Relaxed crystal structures

Sr2Ru3O8 (C2/m), relaxed in r2SCAN+U:
{"group": "C2/m", "cell": {"a": 11.601, "b": 6.336, "c": 5.261, "beta": 110.78}, "sites": [["Sr", "4i", 0.2802, 0, 0.83], ["Ru", "2a", 0, 0, 0], ["Ru", "4h", 0, 0.2567, 0.5], ["O", "4i", 0.0942, 0, 0.407], ["O", "4i", 0.3993, 0, 0.533], ["O", "8j", 0.0986, 0.216, 0.8882]]}
